Relaxed structures: amorphous Zr32Al29Hf25Si14 oxide

A learned potential made each cell by melting and quenching, and DFT then relaxed it at 0 K.

A cell of the glass, with its volume free (Al10Hf9O65Si5Zr11), relaxed in r2SCAN+rVV10:
100
Lattice="10.6111 0 0 0 10.6111 0 0 0 10.6111" pbc="T T T"
O 5.075 5.382 0.037
O 9.392 2.265 0.068
Hf 3.118 4.658 0.132
Al 8.973 6.569 0.308
O 6.16 1.358 0.438
O 10.244 7.905 0.499
Zr 2.525 9.77 0.873
O 7.342 6.371 0.986
O 3.622 2.95 1.239
Zr 5.472 7.106 1.178
O 4.418 10.401 1.227
O 7.91 3.662 1.388
O 1.504 4.314 1.39
O 8.301 9.283 1.382
O 3.496 6.25 1.595
Si 9.908 9.082 1.6
O 0.562 10.16 1.619
O 9.536 5.722 1.842
Hf 4.991 1.7 1.979
Al 8.979 2.339 2.029
Al 0.506 5.364 2.371
O 0.081 2.012 2.466
O 2.922 8.627 2.609
O 1.179 6.873 2.746
Hf 2.044 2.878 2.842
Zr 7.778 5.274 2.836
O 5.794 5.615 2.813
Si 2.751 6.996 2.84
O 5.561 8.536 2.812
O 3.077 0.937 2.903
O 8.379 0.876 2.947
Hf 7.412 9.371 3.136
O 9.858 9.087 3.307
O 5.864 3.041 3.434
O 5.943 0.38 3.532
O 7.885 7.361 3.49
Hf 0.027 0.45 3.724
O 8.598 3.311 3.676
O 0.623 4.363 3.795
Zr 4.084 9.872 3.821
O 3.383 3.636 3.926
Al 4.726 4.695 3.885
O 3.506 6.27 4.101
Zr 7.193 1.956 4.444
O 1.219 2.082 4.781
O 1.569 10.275 4.797
O 8.66 5.438 4.89
Zr 9.225 7.522 5.04
O 8.11 9.424 5.1
Zr 10.14 3.511 5.179
O 3.443 8.527 5.231
O 9.433 1.384 5.274
O 0.568 7.41 5.397
O 5.273 5.059 5.531
O 4.134 0.546 5.55
Al 2.454 1.221 5.815
Hf 3.914 6.682 6.093
O 6.831 0.916 6.247
Zr 7.069 5.515 6.348
Hf 1.611 8.808 6.251
O 7.397 3.39 6.375
O 5.736 7.348 6.485
Hf 8.685 10.583 6.601
O 8.272 7.18 6.785
Al 5.228 0.419 6.934
O 2.977 2.503 6.905
O 10.42 4.311 6.96
O 10.328 9.524 6.997
O 2.771 5.201 7.064
O 2.143 0.083 7.233
O 2.901 7.821 7.557
Al 7.124 2.326 7.822
Si 2.998 3.778 7.824
O 5.238 9.608 7.966
O 7.923 9.533 8.109
O 8.747 1.54 8.184
O 5.636 1.458 8.33
O 6.469 5.805 8.282
O 0.492 7.242 8.325
Zr 6.625 7.984 8.273
Hf 0.514 5.239 8.566
Si 1.845 0.274 8.796
O 4.274 3.898 8.846
Zr 9.738 8.679 8.922
O 0.655 1.349 8.998
O 1.857 3.751 9.048
O 7.168 3.489 9.221
Al 2.18 7.717 9.177
Al 5.797 4.597 9.296
O 8.358 7.385 9.441
O 1.319 9.421 9.387
Si 9.724 1.211 9.492
O 3.137 0.51 9.758
O 2.034 6.084 9.817
O 9.561 5.064 9.89
Zr 5.274 10.541 9.91
O 9.507 10.354 10.025
O 5.93 8.516 10.224
Al 8.466 3.745 10.355
O 3.281 8.303 10.483

A cell of the glass, with its volume free (Al10Hf9O65Si5Zr11), relaxed in r2SCAN+rVV10:
100
Lattice="10.6858 0 0 0 10.6858 0 0 0 10.6858" pbc="T T T"
O 7.274 0.311 0.144
O 4.699 1.703 0.148
Zr 9.704 4.073 0.209
O 2.895 5.07 0.246
O 0.509 8.106 0.318
Hf 6.839 6.289 0.636
Zr 0.339 1.178 0.757
O 5.695 4.815 0.819
Hf 5.447 0.08 0.852
O 0.352 5.636 0.874
Zr 2.268 9.36 0.915
Al 8.22 9.557 0.892
O 9.201 2.246 1.004
O 9.865 10.116 0.963
O 4.28 9.197 1.31
O 2.315 0.679 1.453
O 2.595 7.269 1.589
O 8.457 7.767 1.558
O 8.311 5.039 1.662
O 3.521 3.314 1.927
O 0.724 3.16 2.14
Zr 2.037 4.8 2.143
Zr 10.566 7.549 2.227
O 5.967 7.156 2.287
O 6.978 9.722 2.27
Al 3.408 1.632 2.405
Al 4.186 7.654 2.54
O 4.997 0.842 2.668
O 1.225 9.156 2.716
Al 7.413 8.023 3.029
O 10.567 0.784 3.054
Si 8.325 4.891 3.319
O 3.707 6 3.426
O 0.852 6.178 3.41
Al 10.579 2.512 3.549
O 9.722 8.869 3.698
Si 0.226 10.007 3.728
O 9.425 3.837 3.846
O 8.385 6.469 3.844
O 6.978 4.168 3.949
O 4.599 8.779 3.922
O 2.609 1.464 3.968
Zr 6.055 10.524 4.146
O 2.094 4.036 4.229
Zr 5.075 4.992 4.507
O 7.161 8.8 4.642
O 7.058 1.366 4.774
Si 2.946 2.771 4.804
O 4.548 3.024 4.772
Hf 1.836 5.923 5.169
O 0.953 10.121 5.18
O 0.119 2.134 5.257
O 6.074 6.53 5.274
Al 7.285 2.975 5.382
O 2.849 7.685 5.487
Hf 4.877 8.053 5.817
Zr 8.054 7.423 5.937
O 3.671 5.154 6.096
O 0.455 7.276 6.059
O 5.217 10.097 6.142
O 0.411 4.825 6.279
O 2.655 2.498 6.373
Al 10.226 3.308 6.439
O 6.225 3.975 6.437
Hf 1.202 0.981 6.587
O 8.523 3.057 6.659
O 8.509 5.662 6.741
Zr 1.698 8.662 6.908
O 6.586 8 7.248
O 2.902 10.569 7.161
Zr 4.371 3.495 7.301
Si 4.51 0.124 7.459
O 5.052 1.605 7.538
O 0.354 10.13 7.598
O 0.472 2.51 7.737
Hf 10.377 6.186 7.696
O 9.064 7.908 7.733
O 3.9 7.977 7.661
Zr 7.508 4.37 8.171
O 0.864 7.752 8.582
O 1.378 5.314 8.714
Al 7.477 7.829 8.786
O 3.109 3.223 8.936
Al 1.393 3.529 8.856
O 5.482 4.232 8.873
O 9.626 4.728 8.938
O 4.824 10.038 8.923
Si 4.475 8.422 9.125
O 7.565 6.128 9.424
Hf 10.288 9.507 9.428
O 9.667 0.755 9.511
O 7.89 3.122 9.713
O 5.795 7.809 9.864
O 3.106 8.18 9.949
O 8.331 8.863 9.92
O 1.295 10.432 10.145
Hf 1.769 6.613 10.244
Al 8.335 1.551 10.27
O 0.648 2.979 10.333
Hf 4.35 3.656 10.598

A cell of the glass, with its volume free (Al10Hf8O63Si5Zr11), relaxed in r2SCAN+rVV10:
97
Lattice="10.7022 0 0 0 10.7022 0 0 0 10.7022" pbc="T T T"
O 1.744 3.596 0.016
O 9.849 2.581 0.205
O 2.252 6.53 0.307
O 7.112 1.2 0.368
O 3.727 0.612 0.706
Hf 8.029 3.038 0.863
Si 0.488 3.122 1.01
Zr 3.626 5.131 1.241
O 0.145 8.666 1.327
O 6.5 7.538 1.485
Zr 2.323 8.134 1.517
O 10.598 4.457 1.743
O 7.712 4.754 1.653
O 8.661 9.873 1.713
Al 7.363 0.301 1.883
O 1.091 1.976 1.966
Si 4.165 0.088 2.119
Al 7.523 6.317 2.261
O 4.002 6.905 2.283
O 5.745 10.313 2.271
Si 9.624 8.795 2.4
O 4.968 4.287 2.47
O 8.99 7.277 2.647
O 3.53 9.373 2.625
O 7.837 1.821 2.692
O 2.385 4.202 2.7
Al 0.964 5.263 2.797
O 1.358 6.995 2.986
O 3.671 1.207 3.202
Al 2.218 2.446 3.217
Hf 5.441 8.191 3.195
O 6.709 6.61 3.827
O 7.297 9.072 3.971
O 10.013 9.074 3.969
Si 5.027 4.155 4.058
O 6.584 3.834 4.396
O 9.668 3.158 4.504
O 0.579 5.283 4.489
Hf 7.892 2.303 4.724
O 4.07 3.052 4.745
O 1.535 2.131 4.759
Al 1.227 7.063 4.8
Hf 8.512 7.583 4.785
Al 4.354 1.333 4.884
O 8.724 5.546 4.942
O 6.073 1.046 4.973
O 4.818 5.394 5.127
O 4.968 8.968 5.051
Si 10.012 4.554 5.188
O 1.625 8.861 5.199
O 2.679 6.666 5.654
Al 10.618 9.262 5.701
Zr 6.954 10.036 5.712
O 8.478 0.793 5.93
O 10.509 7.314 5.934
O 3.388 0.42 6.029
Zr 6.827 5.292 5.987
O 6.989 7.363 6.249
Zr 3.374 8.689 6.224
O 8.839 9.016 6.298
Hf 1.742 1.486 6.534
O 7.824 3.515 6.473
O 0.27 0.043 6.596
O 10.412 4.595 6.748
Hf 3.553 5.25 6.816
O 2.552 3.449 7.078
Al 9.549 0.791 7.494
O 5.486 4.813 7.578
O 4.058 7.116 7.631
O 6.617 9.675 7.62
O 8.322 5.812 7.709
O 10.544 2.321 7.778
Hf 10.49 6.323 7.953
O 3.115 9.391 8.086
Zr 8.819 3.634 8.215
Zr 7.607 7.864 8.208
O 8.135 1.649 8.345
O 1.948 5.628 8.276
O 0.916 7.984 8.481
O 2.099 1.504 8.717
Zr 1.328 3.585 8.751
O 9.536 10.34 8.899
O 5.068 0.836 8.955
Hf 6.908 0.342 9.228
O 10.335 4.72 9.204
Zr 2.831 7.533 9.182
Al 6.002 4.983 9.283
O 9.35 7.547 9.257
O 6.403 6.718 9.432
Zr 3.303 0.167 9.497
O 7.343 3.878 9.732
Zr 10.567 9.055 9.908
O 7.056 9.145 9.981
O 4.588 4.86 10.279
O 1.91 9.3 10.422
O 4.235 8.346 10.527
Al 5.933 7.965 10.608

A cell of the glass, with its volume free (Al10Hf9O65Si5Zr11), relaxed in r2SCAN+rVV10:
100
Lattice="10.7697 0 0 0 10.7697 0 0 0 10.7697" pbc="T T T"
O 8.62 3.182 0.164
O 0.439 5.171 0.152
O 7.873 0.102 0.346
Zr 9.609 1.304 0.343
O 2.993 1.643 0.33
O 7.245 5.434 0.317
Hf 1.88 6.689 0.837
O 4.065 10.034 0.814
O 0.629 0.242 0.866
Hf 9.239 4.995 0.859
Hf 5.95 0.474 1.359
Si 1.864 1.203 1.402
Zr 5.067 5.408 1.398
O 3.814 7.343 1.365
O 0.999 8.537 1.433
O 1.009 2.636 1.474
O 2.965 4.966 1.475
O 6.132 9.076 1.502
Al 7.596 7.952 1.688
O 6.313 3.794 1.822
O 9.005 6.755 1.847
Si 4.517 8.75 1.763
O 9.423 1.658 2.285
O 8.862 9.148 2.351
O 6.32 6.808 2.549
O 0.99 6.336 2.63
O 9.799 4.221 2.698
O 2.419 0.741 2.812
O 5.13 1.573 2.803
Zr 10.432 7.924 2.865
O 7.23 0.32 2.963
Al 0.016 2.683 3.005
Al 5.641 3.186 3.307
O 4.269 8.903 3.314
O 4.477 4.561 3.451
Zr 9.266 0.038 3.609
Al 0.131 5.218 3.642
O 1.206 3.901 3.914
O 0.187 1.338 4.208
Al 2.939 4.237 4.259
O 10.577 9.273 4.328
Zr 5.835 7.052 4.558
Hf 6.176 0.641 4.692
O 10.228 6.447 4.658
Zr 2.255 0.906 4.824
O 6.442 2.692 4.846
O 4.236 0.268 4.975
Al 3.943 9.271 5.012
O 7.705 7.432 5.08
O 3.077 2.783 5.193
O 8.236 10.529 5.215
O 3.827 7.468 5.358
O 5.796 9.028 5.354
O 2.212 9.653 5.416
O 5.82 5.415 5.658
O 2.602 5.212 5.758
Al 8.956 6.5 5.903
Hf 0.439 8.832 6.222
Si 2.983 6.644 6.464
O 8.569 4.873 6.588
Hf 7.463 9.158 6.633
O 6.44 0.283 6.654
Zr 6.504 3.917 6.71
O 9.424 7.963 6.837
O 2.126 1.348 6.887
O 10.767 2.713 6.883
O 1.646 7.404 6.919
Zr 1.886 3.469 6.952
O 10.734 10.376 7.263
O 5.191 2.706 7.587
O 3.973 6.339 7.713
O 6.786 7.642 7.728
O 0.519 4.951 7.962
Zr 9.55 3.691 8.078
Zr 0.917 0.907 8.347
O 7.73 2.632 8.343
Hf 6.026 1.08 8.378
O 6.584 4.829 8.594
O 7.595 10.096 8.611
O 2.19 3.011 8.837
O 4.546 10.72 8.806
Al 0.226 6.046 9.303
Hf 7.2 6.583 9.288
Si 3.874 6.762 9.274
O 10.382 2.093 9.402
O 9.204 5.66 9.398
O 3.36 8.233 9.564
O 1.787 10.257 9.559
O 2.687 5.779 9.849
Al 3.497 9.923 9.85
O 0.645 7.607 9.964
Si 8.26 9.703 10.018
O 9.859 10.001 10.011
O 5.279 6.608 10.094
Hf 6.675 3.56 10.241
O 6.046 1.649 10.478
O 4.689 4.028 10.587
O 7.887 8.207 10.574
Al 0.632 9.324 10.602
Zr 2.691 3.633 10.696

A cell of the glass, with its volume free (Al10Hf9O65Si4Zr12), relaxed in r2SCAN+rVV10:
100
Lattice="10.6397 0 0 0 10.6397 0 0 0 10.6397" pbc="T T T"
Si 10.106 2.118 0.257
Al 6.165 2.152 0.338
O 3.744 4.486 0.268
O 3.724 7.817 0.347
O 1.277 6.493 0.535
Hf 10.048 7.814 0.501
O 3.202 0.087 0.647
O 7.578 1.149 0.738
O 0.987 2.468 0.657
O 6.632 5.95 0.659
O 8.727 9.32 0.674
O 0.941 9.111 1.345
Zr 8.326 4.894 1.417
Hf 5.443 7.665 1.369
O 4.834 2 1.496
O 5.444 9.885 1.743
Si 4.328 0.448 1.782
O 7.183 3.189 1.784
O 9.619 1.856 1.873
Zr 3.948 3.937 2.151
Al 0.924 5.953 2.239
O 10.252 4.599 2.261
Al 8.28 9.599 2.318
Si 8.006 1.812 2.365
O 4.517 5.964 2.373
O 10.085 7.094 2.549
Hf 0.844 2.975 2.588
O 2.076 4.645 2.644
O 7.156 8.257 2.62
O 2.708 2.306 2.922
O 7.482 0.362 3.016
O 7.718 5.535 3.213
O 1.909 7.133 3.292
Zr 0.788 8.832 3.33
O 4.212 0.418 3.429
O 4.555 8.216 3.442
O 9.449 9.257 3.602
Al 3.614 6.766 3.656
O 8.327 2.551 3.907
O 5.182 3.761 3.909
Hf 5.789 9.705 3.884
Zr 8.389 7.267 4.2
O 0.579 2.092 4.426
O 1.817 10.048 4.441
Zr 2.696 1.222 4.717
Zr 7.122 4.118 4.695
O 3.748 5.832 5.145
O 6.947 8.412 5.051
Al 4.321 4.19 5.44
O 6.739 0.268 5.492
O 7.953 5.78 5.609
Zr 9.608 2.021 5.661
O 3.023 3.077 5.734
O 4.29 10.406 5.833
O 9.335 7.873 6.052
O 1.409 6.778 6.183
O 9.379 0.207 6.254
O 8.185 3.267 6.346
O 5.823 4.208 6.317
Si 5.581 0.384 6.63
Hf 7.956 9.361 6.582
O 2.176 0.951 6.729
Al 3.038 6.438 6.691
O 3.986 7.945 6.845
O 0.703 9.358 6.994
O 5.257 1.81 7.219
Zr 2.68 9.65 7.154
Al 7.994 6.111 7.345
O 0.071 2.244 7.443
Hf 0.205 7.487 7.488
O 7.118 7.605 7.623
Zr 2.118 3.006 7.681
O 3.077 4.945 7.679
O 6.232 9.956 7.721
Zr 6.776 3.005 7.898
O 9.656 5.857 7.976
Hf 10.492 0.241 8.155
O 8.844 9.593 8.424
O 7.784 1.432 8.483
O 7.271 5.017 8.501
Zr 5.326 8.086 8.506
O 2.234 7.448 8.647
O 3.905 9.687 8.852
O 3.137 2.186 9.045
O 1.7 10.464 9.027
O 1.09 4.491 9.145
O 4.808 6.233 9.142
Al 10.032 4.863 9.424
O 0.191 8.361 9.474
Al 3.792 0.691 9.647
Hf 2.703 5.685 9.727
Al 6.051 5.205 9.797
Zr 7.468 10.437 9.78
O 5.541 0.819 9.949
O 6.05 3.456 9.858
O 9.906 0.826 9.998
O 6.311 8.622 10.213
Hf 2.166 8.896 10.297
O 9.315 3.48 10.364
O 9.285 6.022 10.599

A cell of the glass, with its volume free (Al10Hf8O63Si5Zr11), relaxed in r2SCAN+rVV10:
97
Lattice="10.7613 0 0 0 10.7613 0 0 0 10.7613" pbc="T T T"
O 2.156 8.926 0.184
O 1.227 3.273 0.254
Si 5.374 6.427 0.253
O 5.304 7.971 0.846
Zr 4 9.753 0.873
O 9.278 0.005 0.969
Si 8.648 1.533 1.049
O 2.556 0.582 1.106
Al 8.93 8.867 1.147
Hf 0.645 10.316 1.084
O 7.817 4.356 1.163
O 9.127 6.952 1.16
O 5.425 5.627 1.688
O 7.162 1.465 1.816
O 9.732 2.373 1.932
Al 0.456 3.276 1.861
Hf 6.001 3.551 1.861
O 10.691 4.9 1.972
Zr 0.411 6.906 2.005
O 10.487 8.822 2.145
O 2.252 7.654 2.543
O 7.758 9.009 2.511
O 5.079 9.84 2.537
O 4.328 3.089 2.703
Zr 8.766 5.037 2.828
Zr 5.989 7.692 2.823
O 0.59 0.234 3.124
O 1.519 2.836 3.171
O 7.458 6.477 3.391
Zr 6.743 10.723 3.377
O 7.182 3.712 3.526
O 10.061 6.596 3.667
O 2.713 5.541 3.955
Si 2.823 7.149 3.974
O 8.504 0.975 4.12
Al 1.515 1.348 4.112
O 4.414 7.536 4.135
Hf 3.18 3.65 4.182
Al 10.054 0.211 4.401
Al 8.124 2.648 4.513
Zr 8.74 7.89 4.517
O 9.504 3.788 4.639
O 6.682 8.771 4.635
O 5.782 0.751 4.811
O 3.071 1.382 4.815
O 9.748 9.44 5.057
O 1.985 7.864 5.171
O 0.221 1.418 5.374
Al 4.349 0.656 5.798
O 4.388 3.606 5.755
O 1.801 3.636 5.875
O 5.996 6.078 5.878
O 7.288 2.665 6.02
O 8.799 6.752 6.105
Hf 5.444 7.976 6.128
O 4.137 9.683 6.19
Hf 10.644 3.389 6.271
Zr 6.101 4.322 6.649
Zr 2.384 8.801 6.861
O 1.704 10.635 7.275
O 4.411 1.551 7.356
O 9.453 2.111 7.432
O 3.874 7.355 7.374
Al 7.738 1.775 7.48
Zr 3.063 3.251 7.506
O 10.336 5.077 7.487
Si 8.979 6.057 7.527
O 6.716 8.43 7.502
O 7.764 5.02 7.879
O 9.587 10.195 7.958
Hf 0.208 0.774 8.137
O 4.631 4.571 8.06
O 0.986 2.821 8.178
O 6.974 0.42 8.322
O 6.691 2.894 8.375
O 2.216 5.061 8.44
Al 3.686 6.019 8.491
O 1.488 7.978 8.475
O 9.026 7.243 8.649
Zr 7.965 9.353 8.645
Hf 5.302 1.588 9.239
O 3.366 2.283 9.482
Zr 0.552 4.634 9.484
Hf 7.61 3.983 9.879
O 9.383 5.063 9.967
Si 1.086 8.05 10.005
O 0.759 0.758 10.085
O 4.072 6.307 10.128
O 6.774 6.054 10.213
O 8.518 2.201 10.331
Al 8.465 6.776 10.296
O 4.975 10.691 10.295
O 10.535 8.919 10.42
O 7.86 8.585 10.491
Al 2.138 1.795 10.59
O 0.937 6.511 10.601
O 5.809 3.059 10.673
